Relaxed point defects in MgAlReN4 (P4122)

Each is one defect in a periodic cell, named by the atoms that it adds and removes. Nearby atoms may have rearranged, and its site needn't be the most stable one. Unless it was free, the lattice is the bulk crystal's, which may come from another functional.

Ga in place of one Mg atom (Al40GaMg39N160Re40, charge +1), relaxed in r2SCAN:
280
Lattice="5.9314 11.8628 -8.3678 5.9314 11.8628 8.3678 11.8628 -5.9314 -8.3678" pbc="T T T"
Mg 16.303 5.938 -14.632
N 17.771 7.495 -14.633
N 16.238 2.978 -12.641
N 13.426 5.917 -12.624
N 16.244 8.907 -12.647
Al 14.829 4.447 -12.549
N 16.236 5.919 -12.482
N 13.42 8.909 -12.461
Mg 17.791 10.388 -12.543
Re 16.278 7.449 -11.508
Mg 13.345 0.006 -10.465
Al 13.347 2.967 -10.459
N 14.821 4.374 -10.548
Mg 13.342 5.93 -10.458
N 11.876 7.497 -10.534
N 17.807 7.495 -10.537
Al 13.348 8.898 -10.458
N 14.819 10.304 -10.549
Mg 19.272 11.863 -10.458
N 14.82 1.557 -10.368
N 11.875 4.367 -10.385
N 14.822 7.488 -10.373
N 11.87 10.302 -10.381
N 17.808 10.298 -10.385
N 20.751 13.426 -10.369
Re 10.346 4.413 -9.413
Re 16.278 4.415 -9.413
Re 10.34 10.346 -9.41
Re 16.276 10.344 -9.413
N 13.421 2.955 -8.457
N 7.489 8.903 -8.452
N 13.42 8.888 -8.457
N 19.354 14.82 -8.457
Ga 11.863 -4.452 -8.369
N 10.299 0.003 -8.443
Mg 11.863 1.484 -8.368
Al 14.831 1.491 -8.367
N 10.302 5.943 -8.44
N 16.231 5.945 -8.442
Al 8.901 7.411 -8.368
Mg 11.865 7.409 -8.367
Al 14.829 7.416 -8.367
Mg 17.794 7.41 -8.368
N 10.284 11.877 -8.434
N 16.228 11.875 -8.442
Mg 11.862 13.342 -8.368
Al 14.827 13.348 -8.368
Mg 17.791 13.341 -8.368
Al 20.756 13.342 -8.368
N 13.427 0.003 -8.292
N 10.306 2.954 -8.278
N 16.24 2.957 -8.278
N 13.428 5.943 -8.293
N 10.304 8.888 -8.278
N 16.237 8.886 -8.279
N 7.445 11.932 -8.307
N 13.424 11.874 -8.293
N 19.355 11.875 -8.294
N 16.237 14.821 -8.278
N 22.169 14.835 -8.283
Re 13.381 -1.524 -7.324
Re 7.449 4.417 -7.323
Re 13.383 4.413 -7.321
Re 13.38 10.344 -7.321
Re 19.31 10.345 -7.322
Re 7.443 10.362 -7.331
Re 19.318 16.278 -7.325
N 11.865 -1.556 -6.356
N 8.906 1.558 -6.368
N 14.837 1.557 -6.365
N 8.907 7.494 -6.366
N 14.84 7.489 -6.36
N 5.931 10.296 -6.358
N 11.847 10.298 -6.351
N 8.898 13.425 -6.353
N 14.836 13.421 -6.364
N 20.769 13.421 -6.368
N 17.788 16.232 -6.354
Al 10.363 -2.974 -6.269
Mg 10.38 0.007 -6.27
Al 10.378 2.967 -6.276
N 11.853 4.368 -6.35
Mg 10.385 5.932 -6.275
Mg 16.316 5.931 -6.279
Al 10.382 8.895 -6.275
Al 16.31 8.898 -6.279
N 17.779 10.297 -6.35
Mg 10.391 11.864 -6.275
Mg 16.314 11.863 -6.277
Al 10.389 14.835 -6.275
Al 16.308 14.829 -6.276
Al 22.233 14.82 -6.269
N 8.918 -1.56 -6.193
N 11.852 1.561 -6.202
N 8.905 4.376 -6.187
N 14.841 4.376 -6.185
N 5.915 7.502 -6.205
N 11.856 7.494 -6.198
N 17.781 7.495 -6.198
N 8.894 10.313 -6.197
N 14.839 10.303 -6.186
N 11.847 13.428 -6.203
N 17.781 13.428 -6.201
N 14.838 16.238 -6.187
N 20.777 16.238 -6.19
Re 7.449 1.519 -5.23
Re 13.381 1.516 -5.228
Re 13.385 7.449 -5.223
Re 7.447 7.456 -5.233
Re 7.442 13.382 -5.242
Re 13.378 13.382 -5.23
Re 19.311 13.38 -5.23
Re 19.307 19.312 -5.225
N 7.495 -0.013 -4.261
N 13.426 -0.016 -4.258
N 4.374 2.978 -4.274
N 10.305 2.976 -4.274
N 16.238 2.982 -4.27
N 7.494 5.926 -4.261
N 13.432 5.917 -4.252
N 10.304 8.91 -4.277
N 16.24 8.898 -4.263
N 19.357 11.85 -4.257
N 7.491 11.858 -4.269
N 13.426 11.852 -4.257
N 10.302 14.845 -4.278
N 16.237 14.836 -4.272
N 13.428 17.784 -4.257
Mg 5.932 -1.479 -4.184
Al 8.898 -1.482 -4.183
Al 8.896 4.448 -4.184
Al 14.827 4.445 -4.187
Mg 5.932 4.454 -4.186
Mg 11.863 4.452 -4.184
Mg 5.928 10.381 -4.173
Al 8.899 10.378 -4.182
Mg 11.862 10.386 -4.184
Al 14.826 10.382 -4.188
Mg 17.797 10.387 -4.192
Al 8.9 16.315 -4.179
Mg 11.864 16.319 -4.184
Al 14.829 16.311 -4.184
Mg 17.794 16.314 -4.182
N 10.3 -0.013 -4.112
N 7.487 2.977 -4.094
N 13.423 2.975 -4.092
N 4.367 5.919 -4.107
N 10.299 5.922 -4.109
N 16.236 5.927 -4.099
N 7.488 8.914 -4.097
N 13.424 8.91 -4.09
N 16.231 11.845 -4.11
N 10.293 11.852 -4.116
N 7.485 14.831 -4.105
N 13.42 14.839 -4.095
N 19.352 14.837 -4.096
N 10.299 17.789 -4.107
N 16.232 17.783 -4.109
Re 4.419 1.518 -3.143
Re 10.345 1.518 -3.139
Re 16.284 7.45 -3.125
Re 4.414 7.45 -3.137
Re 10.346 7.452 -3.14
Re 10.34 13.384 -3.144
Re 16.277 13.377 -3.138
Re 10.347 19.319 -3.134
Re 16.277 19.313 -3.138
N 5.945 1.564 -2.166
N 11.874 1.563 -2.166
N 2.946 4.372 -2.175
N 8.888 4.376 -2.181
N 14.833 4.381 -2.171
N 5.944 7.496 -2.167
N 11.878 7.497 -2.166
N 8.888 10.309 -2.182
N 14.826 10.307 -2.178
N 11.869 13.429 -2.17
N 17.807 13.424 -2.164
N 8.885 16.236 -2.182
N 14.82 16.237 -2.181
N 11.879 19.366 -2.162
Mg 7.413 0.001 -2.093
Al 1.499 2.956 -2.1
Al 7.417 2.967 -2.092
Al 13.343 2.964 -2.092
Mg 7.412 5.933 -2.092
Mg 13.335 5.931 -2.093
N 17.819 7.495 -2.102
Al 7.417 8.9 -2.091
Al 13.337 8.903 -2.093
Mg 7.411 11.863 -2.089
Mg 13.339 11.868 -2.095
Al 7.415 14.831 -2.089
Al 13.346 14.831 -2.092
Mg 13.343 17.794 -2.091
Al 13.357 20.752 -2.098
N 2.962 1.557 -2.009
N 8.888 1.558 -2.003
N 5.937 4.368 -2.015
N 11.879 4.367 -2.017
N 8.89 7.491 -2.005
N 14.828 7.492 -2.016
N 5.946 10.302 -2.016
N 11.877 10.304 -2.018
N 17.792 10.306 -2.012
N 8.886 13.422 -2.007
N 14.819 13.419 -2.002
N 11.873 16.233 -2.017
N 14.82 19.352 -1.999
Re 4.408 4.414 -1.043
Re 10.346 4.414 -1.046
Re 16.283 4.431 -1.037
Re 10.346 10.348 -1.046
Re 16.277 10.339 -1.043
Re 10.343 16.28 -1.046
N 1.512 2.906 -0.095
N 7.486 2.958 -0.09
N 4.365 5.943 -0.073
N 10.301 5.944 -0.074
N 16.281 6.001 -0.061
N 7.492 8.889 -0.09
N 13.437 8.886 -0.096
N 10.3 11.878 -0.074
N 7.488 14.818 -0.088
N 13.418 14.822 -0.091
N 10.298 17.812 -0.074
Al 2.972 1.484 -0.015
Mg 5.934 7.413 0.001
Al 8.899 7.417 -0.001
Mg 11.865 7.41 -0.001
Al 14.823 7.414 0.015
Al 8.897 13.349 -0.001
Mg 11.862 13.346 -0.001
Al 14.826 13.354 0
Mg 11.863 19.271 0
N 4.358 2.955 0.095
N 7.496 5.945 0.072
N 13.443 5.945 0.067
N 16.283 8.837 0.096
N 10.31 8.89 0.089
N 7.497 11.878 0.075
N 13.429 11.874 0.073
N 10.304 14.822 0.089
N 13.427 17.812 0.074
Re 7.449 4.416 1.045
Re 7.451 10.347 1.045
Re 13.388 10.344 1.042
N 5.918 4.374 2.017
N 8.906 7.489 2.003
N 14.833 7.488 2.008
N 5.92 10.302 2.016
N 11.858 10.298 2.013
N 8.904 13.421 2.005
N 11.851 16.233 2.017
Mg 4.455 5.937 2.095
Mg 10.382 5.932 2.092
Al 4.449 8.9 2.091
Al 10.378 8.897 2.091
Mg 10.385 11.863 2.09
Al 10.379 14.831 2.09
Mg 10.382 17.794 2.092
N 2.969 4.377 2.179
N 5.92 7.497 2.167
N 11.85 7.495 2.166
N 8.909 10.307 2.18
N 11.85 13.428 2.166
N 8.904 16.237 2.181
Re 7.45 7.451 3.139
Re 7.448 13.381 3.14
N 10.307 8.907 4.095
N 7.491 11.851 4.114
Mg 5.936 10.381 4.174
Al 8.899 10.378 4.181
Al 8.896 16.311 4.182
N 7.489 8.911 4.275
N 10.301 11.849 4.255
N 7.482 14.838 4.279
N 8.882 10.307 6.19
Mg 7.424 11.869 6.265
N 5.932 10.295 6.358

Ga in place of one Mg atom (Al40GaMg39N160Re40, atomic moments summing to 0.9 μB), loosely relaxed in r2SCAN:
280
Lattice="5.9314 11.8628 -8.3678 5.9314 11.8628 8.3678 11.8628 -5.9314 -8.3678" pbc="T T T"
Mg 16.311 5.937 -14.637
N 17.769 7.49 -14.622
N 16.238 2.977 -12.642
Al 14.829 4.447 -12.551
N 13.426 5.915 -12.622
N 16.243 8.906 -12.644
Mg 17.796 10.387 -12.551
N 16.234 5.918 -12.48
N 13.421 8.91 -12.461
Re 16.276 7.449 -11.504
Mg 13.339 0.001 -10.461
Al 13.348 2.966 -10.46
N 14.82 4.374 -10.549
Mg 13.342 5.931 -10.459
N 11.875 7.496 -10.535
N 17.806 7.494 -10.536
Al 13.348 8.899 -10.459
N 14.822 10.305 -10.549
Mg 19.274 11.864 -10.459
N 14.82 1.556 -10.371
N 11.875 4.368 -10.385
N 14.819 7.489 -10.371
N 11.874 10.302 -10.383
N 17.808 10.3 -10.384
N 20.75 13.422 -10.368
Re 10.345 4.414 -9.415
Re 16.277 4.413 -9.414
Re 10.342 10.344 -9.415
Re 16.278 10.345 -9.414
N 13.421 2.956 -8.458
N 7.487 8.893 -8.458
N 13.42 8.888 -8.458
N 19.353 14.82 -8.457
Ga 11.862 -4.45 -8.366
N 10.303 0.013 -8.435
Mg 11.864 1.481 -8.368
Al 14.828 1.485 -8.369
N 10.299 5.945 -8.442
N 16.231 5.944 -8.442
Al 8.897 7.417 -8.368
Mg 11.863 7.411 -8.368
Al 14.829 7.416 -8.367
Mg 17.795 7.41 -8.368
N 10.286 11.875 -8.437
N 16.23 11.875 -8.441
Mg 11.859 13.341 -8.369
Al 14.828 13.347 -8.368
Mg 17.794 13.342 -8.368
Al 20.76 13.348 -8.367
N 13.425 0.013 -8.299
N 10.306 2.957 -8.278
N 16.238 2.955 -8.278
N 13.427 5.944 -8.295
N 10.304 8.889 -8.279
N 16.238 8.887 -8.278
N 7.457 11.924 -8.309
N 13.425 11.875 -8.296
N 19.358 11.876 -8.294
N 16.237 14.82 -8.278
N 22.17 14.824 -8.278
Re 13.388 -1.515 -7.323
Re 7.45 4.415 -7.322
Re 13.381 4.414 -7.322
Re 13.38 10.345 -7.321
Re 19.312 10.345 -7.322
Re 7.449 10.355 -7.327
Re 19.315 16.275 -7.32
N 11.862 -1.562 -6.354
N 8.907 1.557 -6.365
N 14.839 1.557 -6.366
N 11.851 4.369 -6.351
N 8.907 7.49 -6.367
N 14.84 7.489 -6.365
N 5.922 10.299 -6.359
N 11.848 10.301 -6.353
N 17.782 10.299 -6.351
N 8.9 13.423 -6.356
N 14.837 13.42 -6.366
N 20.768 13.419 -6.365
N 17.784 16.233 -6.353
Al 10.377 -2.973 -6.276
Mg 10.389 0.002 -6.274
Al 10.38 2.966 -6.276
Al 16.309 2.966 -6.276
Mg 10.384 5.933 -6.276
Mg 16.315 5.931 -6.276
Al 4.447 8.892 -6.275
Al 10.377 8.898 -6.276
Al 16.31 8.897 -6.275
Mg 10.382 11.866 -6.274
Mg 16.315 11.864 -6.276
Al 10.378 14.83 -6.271
Al 16.31 14.829 -6.276
N 8.917 -1.561 -6.192
N 11.853 1.565 -6.201
N 8.907 4.375 -6.187
N 14.838 4.375 -6.188
N 5.92 7.495 -6.202
N 11.85 7.496 -6.202
N 17.783 7.494 -6.2
N 8.901 10.311 -6.19
N 14.838 10.306 -6.188
N 11.849 13.427 -6.203
N 17.782 13.427 -6.202
N 14.838 16.238 -6.187
N 20.776 16.238 -6.189
Re 7.451 1.518 -5.231
Re 13.384 1.52 -5.23
Re 7.451 7.447 -5.231
Re 13.383 7.45 -5.233
Re 7.442 13.38 -5.229
Re 13.38 13.382 -5.232
Re 19.312 13.38 -5.23
Re 19.307 19.31 -5.226
N 7.497 -0.014 -4.26
N 13.429 -0.011 -4.256
N 4.373 2.978 -4.276
N 10.306 2.976 -4.273
N 16.236 2.977 -4.272
N 7.494 5.918 -4.256
N 13.429 5.919 -4.256
N 10.306 8.908 -4.275
N 16.239 8.909 -4.269
N 7.495 11.847 -4.26
N 19.358 11.85 -4.257
N 13.425 11.852 -4.259
N 10.305 14.841 -4.27
N 16.238 14.84 -4.275
N 13.427 17.782 -4.257
Mg 5.932 -1.479 -4.184
Al 8.9 -1.485 -4.185
Al 8.898 4.448 -4.184
Al 14.828 4.447 -4.185
Mg 5.931 4.453 -4.185
Mg 11.864 4.454 -4.184
Mg 5.933 10.381 -4.183
Al 8.898 10.378 -4.184
Mg 11.862 10.385 -4.185
Al 14.827 10.381 -4.185
Mg 17.793 10.387 -4.184
Al 8.899 16.312 -4.182
Mg 11.863 16.316 -4.183
Al 14.828 16.31 -4.184
Mg 17.794 16.315 -4.183
N 10.301 -0.013 -4.111
N 7.49 2.975 -4.094
N 13.421 2.977 -4.092
N 4.366 5.918 -4.109
N 10.3 5.92 -4.111
N 16.23 5.917 -4.108
N 7.491 8.908 -4.096
N 13.42 8.909 -4.098
N 10.297 11.85 -4.112
N 16.229 11.852 -4.112
N 7.487 14.841 -4.098
N 13.42 14.839 -4.094
N 19.353 14.839 -4.095
N 10.301 17.784 -4.11
N 16.23 17.783 -4.11
Re 4.42 1.516 -3.142
Re 10.347 1.518 -3.138
Re 4.414 7.45 -3.138
Re 16.285 7.448 -3.138
Re 10.346 7.45 -3.138
Re 10.343 13.381 -3.135
Re 16.275 13.382 -3.137
Re 10.343 19.312 -3.135
Re 16.276 19.312 -3.137
N 5.948 1.562 -2.167
N 11.876 1.565 -2.166
N 2.948 4.371 -2.176
N 8.888 4.374 -2.181
N 14.826 4.379 -2.178
N 5.944 7.494 -2.167
N 11.877 7.495 -2.166
N 8.889 10.306 -2.18
N 14.818 10.308 -2.185
N 11.876 13.426 -2.167
N 17.806 13.427 -2.166
N 8.888 16.238 -2.18
N 14.82 16.238 -2.181
N 11.874 19.358 -2.165
Mg 7.414 0 -2.093
Al 1.485 2.958 -2.093
Al 7.417 2.964 -2.092
Al 13.349 2.968 -2.092
Mg 7.411 5.931 -2.092
Mg 13.344 5.934 -2.095
N 17.82 7.49 -2.111
Al 7.417 8.897 -2.093
Al 13.348 8.899 -2.098
Mg 7.412 11.862 -2.093
Mg 13.342 11.864 -2.094
Al 7.416 14.829 -2.093
Al 13.347 14.828 -2.092
Mg 13.342 17.795 -2.092
Al 13.346 20.756 -2.093
N 2.967 1.556 -2.011
N 8.89 1.557 -2.003
N 5.941 4.366 -2.016
N 11.878 4.37 -2.016
N 8.889 7.488 -2.003
N 14.826 7.491 -2.011
N 5.945 10.3 -2.016
N 11.876 10.301 -2.017
N 17.797 10.301 -2.014
N 8.885 13.421 -2.003
N 14.819 13.42 -2.002
N 11.875 16.232 -2.016
N 14.819 19.352 -2.002
Re 4.412 4.413 -1.047
Re 10.346 4.414 -1.048
Re 16.278 4.422 -1.041
Re 10.346 10.346 -1.046
Re 16.27 10.348 -1.044
Re 10.345 16.278 -1.046
N 1.524 2.912 -0.095
N 7.487 2.955 -0.09
N 4.367 5.941 -0.074
N 10.301 5.944 -0.073
N 16.268 5.988 -0.06
N 7.49 8.887 -0.09
N 13.433 8.887 -0.095
N 10.3 11.876 -0.073
N 7.488 14.819 -0.09
N 13.421 14.819 -0.089
N 10.299 17.808 -0.072
Al 2.963 1.486 -0.005
Mg 5.932 7.41 -0.001
Al 8.899 7.416 -0.001
Mg 11.867 7.41 -0.001
Al 14.832 7.416 0.006
Al 8.898 13.347 -0.001
Mg 11.863 13.342 -0.001
Al 14.83 13.347 0
Mg 11.862 19.274 0.001
N 4.362 2.955 0.094
N 7.496 5.943 0.073
N 13.44 5.943 0.069
N 16.272 8.841 0.097
N 10.309 8.887 0.09
N 7.496 11.875 0.073
N 13.429 11.873 0.074
N 10.306 14.819 0.09
N 13.426 17.809 0.073
Re 7.45 4.413 1.046
Re 7.45 10.344 1.046
Re 13.384 10.344 1.045
N 5.919 4.369 2.016
N 8.905 7.488 2.003
N 14.828 7.486 2.01
N 5.92 10.3 2.016
N 11.855 10.297 2.015
N 8.907 13.42 2.003
N 11.851 16.232 2.016
Mg 4.453 5.932 2.093
Mg 10.382 5.932 2.092
Al 10.378 8.896 2.091
Mg 10.386 11.861 2.09
Al 10.379 14.83 2.091
Mg 10.383 17.794 2.093
N 2.977 4.377 2.184
N 5.919 7.495 2.167
N 11.847 7.494 2.165
N 8.908 10.306 2.18
N 11.852 13.426 2.166
N 8.905 16.237 2.181
Re 7.448 7.45 3.138
Re 7.451 13.38 3.135
N 10.305 8.908 4.095
N 7.492 11.85 4.112
Mg 5.93 10.382 4.183
Al 8.897 10.378 4.182
Al 8.896 16.31 4.184
N 7.488 8.909 4.274
N 10.3 11.847 4.253
N 7.484 14.837 4.277
N 8.882 10.307 6.188
Mg 7.416 11.868 6.272
N 5.941 10.299 6.358

Ga in place of one Mg atom (Al16GaMg15N64Re16, charge +1), loosely relaxed in HSE06:
112
Lattice="5.9314 5.9314 -8.3678 5.9314 -5.9314 -8.3678 -5.9314 5.9314 -8.3678" pbc="T T T"
Mg 5.928 4.448 -20.911
N 7.493 2.971 -20.834
N 4.37 5.926 -20.839
Re 4.414 7.447 -19.876
N 5.939 1.562 -18.913
N 2.96 4.369 -18.906
N 2.979 1.553 -18.753
N 8.913 1.557 -18.758
Al 1.501 2.953 -18.836
Al 7.411 2.968 -18.828
Al 1.499 8.886 -18.834
N 5.931 4.366 -18.74
N 2.967 7.485 -18.739
Re 4.411 4.41 -17.777
N 10.351 0.059 -16.803
Al 2.971 1.481 -16.751
N 1.513 2.909 -16.829
N 7.506 2.959 -16.828
N 4.365 5.929 -16.817
N 1.56 8.905 -16.817
N 7.51 0 -16.661
N 1.514 0.058 -16.67
Mg 5.933 1.475 -16.737
Al 8.894 1.479 -16.722
N 1.565 5.926 -16.654
Al 2.971 7.415 -16.736
N 4.359 2.958 -16.645
Re 1.52 4.408 -15.695
N 2.952 1.557 -14.716
N 8.886 1.553 -14.721
N 0.017 4.372 -14.737
N 5.935 4.367 -14.733
N 2.965 7.489 -14.729
N 0.015 10.294 -14.738
Mg 4.456 -0.002 -14.645
Mg 10.371 0.003 -14.634
N -0.011 1.56 -14.622
N 5.925 1.562 -14.561
Al 4.455 2.968 -14.645
N 2.96 4.375 -14.561
Mg -1.481 5.934 -14.641
Mg 4.454 5.932 -14.645
N -0.001 7.497 -14.56
Re 1.513 1.518 -13.604
Re 7.443 1.514 -13.59
Re 1.52 7.449 -13.594
Al 2.965 -1.485 -12.554
Mg 5.935 -1.478 -12.56
Al 8.896 -1.488 -12.551
N 1.562 0.002 -12.642
N 7.496 -0.009 -12.631
N -1.55 2.964 -12.641
N 4.373 2.973 -12.64
Al -2.962 4.443 -12.555
Al 2.968 4.445 -12.553
Mg 5.937 4.448 -12.561
N 1.569 5.926 -12.633
N -1.558 8.901 -12.64
N 7.484 -2.968 -12.464
N 4.364 -0.003 -12.473
N 1.559 2.961 -12.472
N 7.492 2.968 -12.466
Mg -0.001 4.452 -12.545
N -1.562 5.924 -12.474
N 4.372 5.936 -12.463
Re 4.414 1.52 -11.511
Re -1.509 7.447 -11.516
N 5.946 -4.371 -10.482
N 2.974 -1.556 -10.544
Mg 1.48 0 -10.462
Mg 7.415 0.002 -10.465
N 0.001 1.562 -10.547
N 5.934 1.565 -10.545
Al 1.485 2.962 -10.459
N -2.966 4.372 -10.543
N 2.981 4.379 -10.537
Mg -4.436 5.934 -10.472
Mg 1.477 5.93 -10.461
N 5.918 -1.56 -10.369
N 2.968 1.557 -10.377
N 0.004 4.366 -10.373
N 5.92 4.362 -10.367
Re 4.415 -1.524 -9.41
Re -1.517 4.41 -9.41
Re 4.422 4.424 -9.404
N 4.368 -0.005 -8.453
N 1.561 2.961 -8.455
Ga 5.932 -4.456 -8.371
Mg 0.001 1.475 -8.369
Al 2.963 1.484 -8.37
Mg 5.932 1.48 -8.369
N -1.577 5.931 -8.446
N 4.421 -3.022 -8.276
N 1.568 -0.002 -8.29
N -1.558 2.961 -8.283
N 4.374 2.974 -8.288
Re 1.523 -1.521 -7.329
Re -4.417 4.425 -7.334
Re 1.521 4.411 -7.328
N 2.966 1.554 -6.367
N 0 4.366 -6.364
Al 4.432 -2.977 -6.271
Al -1.484 2.963 -6.28
Al 4.435 2.955 -6.271
N 2.975 -1.562 -6.199
N 0.001 1.562 -6.191
N -2.977 4.378 -6.201
N 2.968 4.372 -6.195
Re 1.52 1.515 -5.23
N 1.564 -0.006 -4.267
N -1.556 2.963 -4.266
Re -1.511 1.521 -3.134

Ga in place of one Mg atom (Al16GaMg15N64Re16, atomic moments summing to 0.9 μB), relaxed in HSE06:
112
Lattice="5.9314 5.9314 -8.3678 5.9314 -5.9314 -8.3678 -5.9314 5.9314 -8.3678" pbc="T T T"
N 7.482 2.963 -20.85
Mg 5.929 4.448 -20.913
N 4.37 5.925 -20.839
Re 4.413 7.448 -19.877
N 5.942 1.563 -18.914
N 2.964 4.371 -18.908
N 2.982 1.555 -18.755
N 8.915 1.551 -18.761
Al 7.433 2.975 -18.836
Al 1.495 8.888 -18.833
N 5.93 4.365 -18.743
N 2.966 7.485 -18.74
Re 4.411 4.41 -17.779
N 1.526 2.909 -16.828
N 7.506 2.957 -16.828
N 4.37 5.932 -16.818
N 1.561 8.909 -16.817
N 7.511 0.001 -16.66
N 1.508 0.065 -16.669
Al 2.965 1.488 -16.746
Mg 5.935 1.478 -16.738
Al 8.909 1.498 -16.725
N 1.572 5.932 -16.655
Mg 0.002 7.406 -16.733
Al 2.972 7.412 -16.737
N 4.363 2.958 -16.646
Re 1.529 4.409 -15.701
N 8.877 1.542 -14.71
N 2.957 1.558 -14.721
N 0.022 4.367 -14.737
N 5.937 4.363 -14.732
N 2.974 7.489 -14.736
N 0.013 10.296 -14.737
Mg 4.453 0 -14.642
Mg 10.374 0.003 -14.636
N -0.009 1.554 -14.6
N 5.922 1.561 -14.563
Al 4.45 2.965 -14.642
N 2.966 4.374 -14.559
Mg -1.472 5.93 -14.648
Mg 4.454 5.929 -14.646
N -0.001 7.501 -14.561
Re 1.516 1.519 -13.596
Re 7.438 1.515 -13.586
Re 1.523 7.445 -13.601
Al 8.896 -1.489 -12.55
N 1.562 -0.002 -12.644
N 7.497 -0.01 -12.632
N -1.551 2.964 -12.642
N 4.373 2.976 -12.64
Al 2.968 4.447 -12.555
Mg 5.936 4.449 -12.558
N 1.568 5.923 -12.631
N -1.557 8.904 -12.641
N 7.489 -2.973 -12.472
Al 2.967 -1.49 -12.54
Mg 5.928 -1.479 -12.542
N 4.364 0.002 -12.472
N 1.559 2.967 -12.465
N 7.493 2.974 -12.461
Mg 0.002 4.45 -12.549
N -1.56 5.922 -12.476
N 4.371 5.926 -12.472
Re 4.411 1.523 -11.51
Re -1.508 7.447 -11.516
N 2.946 -1.567 -10.572
N 5.947 -4.386 -10.493
Al 7.402 -2.964 -10.464
Mg 1.492 -0.007 -10.463
Mg 7.396 -0.007 -10.461
N 0.002 1.56 -10.547
N 5.933 1.572 -10.545
Al 1.492 2.962 -10.458
N -2.965 4.374 -10.542
N 2.979 4.38 -10.538
Mg -4.438 5.936 -10.468
Mg 1.483 5.932 -10.462
N 5.94 -1.572 -10.388
N 2.964 1.561 -10.373
N 0.006 4.367 -10.372
N 5.926 4.364 -10.366
Re 4.405 -1.505 -9.41
Re -1.517 4.412 -9.41
Re 4.42 4.425 -9.403
N 1.562 2.962 -8.453
Ga 5.921 -4.422 -8.374
N 4.379 0.019 -8.427
Mg 0.005 1.475 -8.369
Al 2.977 1.467 -8.37
N -1.577 5.933 -8.446
N 4.416 5.978 -8.435
N 4.419 -3.05 -8.259
N 1.565 -0.005 -8.289
N -1.555 2.962 -8.284
N 4.377 2.977 -8.285
Re 1.526 -1.525 -7.33
Re -4.416 4.432 -7.336
Re 1.522 4.412 -7.327
N 2.966 1.555 -6.364
N 0 4.367 -6.363
Al 4.437 -2.978 -6.285
Al -1.484 2.96 -6.277
Al 4.436 2.955 -6.271
N 2.976 -1.565 -6.197
N 0.001 1.559 -6.195
N -2.979 4.38 -6.2
N 2.972 4.372 -6.193
Re 1.521 1.512 -5.23
N 1.565 -0.01 -4.265
N -1.557 2.961 -4.273
Al 2.968 -1.49 -4.188
Re -1.507 1.514 -3.139

Ga in place of one Mg atom (Al16GaMg15N64Re16, charge -1), relaxed in HSE06:
112
Lattice="5.9314 5.9314 -8.3678 5.9314 -5.9314 -8.3678 -5.9314 5.9314 -8.3678" pbc="T T T"
Al 2.97 4.445 -20.917
Mg 5.939 4.452 -20.928
N 7.492 2.98 -20.841
N 4.371 5.929 -20.839
N 5.942 1.565 -18.912
N 2.965 4.372 -18.908
N 2.992 1.558 -18.751
N 8.91 1.562 -18.751
Al 1.484 2.96 -18.823
Al 7.432 2.963 -18.844
N 5.933 4.368 -18.743
N 2.973 7.49 -18.746
Re 4.416 4.414 -17.778
N 10.325 0.049 -16.799
N 1.541 2.925 -16.827
N 7.502 2.966 -16.829
N 4.376 5.938 -16.821
N 1.566 8.897 -16.83
N 7.506 0.005 -16.661
N 1.547 0.05 -16.674
Ga 0.005 1.479 -16.738
Al 2.964 1.492 -16.733
Mg 5.937 1.484 -16.738
Al 8.91 1.491 -16.741
N 1.57 5.944 -16.667
Mg 0.006 7.418 -16.736
Al 2.967 7.421 -16.738
N 4.373 2.966 -16.645
Re 1.539 4.423 -15.698
N 2.964 1.563 -14.723
N 8.881 1.559 -14.723
Al -1.472 2.961 -14.651
N 0.012 4.365 -14.734
N 5.943 4.368 -14.731
N 2.987 7.492 -14.742
N -0.001 10.313 -14.742
Mg 4.448 0.009 -14.637
Mg 10.381 0.006 -14.645
N -0.017 1.558 -14.608
N 5.932 1.564 -14.562
Al 4.443 2.963 -14.632
N 2.98 4.377 -14.554
Mg -1.461 5.933 -14.646
Mg 4.456 5.931 -14.643
N 0.011 7.499 -14.559
Al -1.471 8.899 -14.645
Re 1.508 1.519 -13.586
Re 7.447 1.517 -13.588
Re 1.541 7.451 -13.603
Al 2.968 -1.482 -12.553
N 1.566 -0.006 -12.63
N 7.503 -0.009 -12.627
N -1.548 2.968 -12.642
N 4.38 2.978 -12.633
Al -2.958 4.445 -12.557
Al 2.975 4.45 -12.554
Mg 0.012 4.46 -12.559
N 1.579 5.927 -12.634
N -1.556 8.908 -12.641
N 7.492 -2.965 -12.465
Mg 5.931 -1.473 -12.546
N 4.365 -0.004 -12.473
N 1.559 2.979 -12.467
N 7.499 2.975 -12.464
Mg 5.935 4.45 -12.546
N -1.56 5.924 -12.479
N 4.378 5.922 -12.475
Re -1.514 1.52 -11.511
Re 4.404 1.518 -11.503
Re -1.504 7.451 -11.518
N 2.964 -1.552 -10.552
N 5.961 -4.375 -10.499
Mg 1.486 0 -10.463
Mg 7.405 0 -10.46
N 0.003 1.567 -10.544
N 5.934 1.565 -10.547
Al 1.498 2.97 -10.465
Al 7.413 2.966 -10.461
N -2.957 4.377 -10.545
N 2.977 4.384 -10.547
Mg -4.439 5.936 -10.461
Mg 1.495 5.94 -10.47
N 5.932 -1.569 -10.371
N 2.956 1.561 -10.365
N 0.009 4.374 -10.376
N 5.944 4.378 -10.363
Re 4.404 -1.51 -9.407
Re -1.511 4.418 -9.412
Re 4.414 4.423 -9.402
N 1.56 2.967 -8.453
N 4.373 0.013 -8.44
Mg 0.006 1.482 -8.369
Al 2.977 1.489 -8.369
N -1.564 5.938 -8.446
N 4.406 -3.009 -8.277
N 1.568 0.006 -8.287
N -1.549 2.968 -8.286
N 4.377 2.966 -8.277
Re 1.528 -1.517 -7.329
Re -4.403 4.424 -7.336
Re 1.523 4.418 -7.327
N 2.97 1.558 -6.36
N 0.003 4.374 -6.361
Al -1.487 2.97 -6.273
N 2.979 -1.559 -6.198
N 0.009 1.567 -6.194
N -2.966 4.384 -6.192
N 2.969 4.377 -6.192
Re 1.526 1.518 -5.227
N 1.571 -0.005 -4.267
N -1.549 2.979 -4.273
Re -1.496 1.518 -3.153
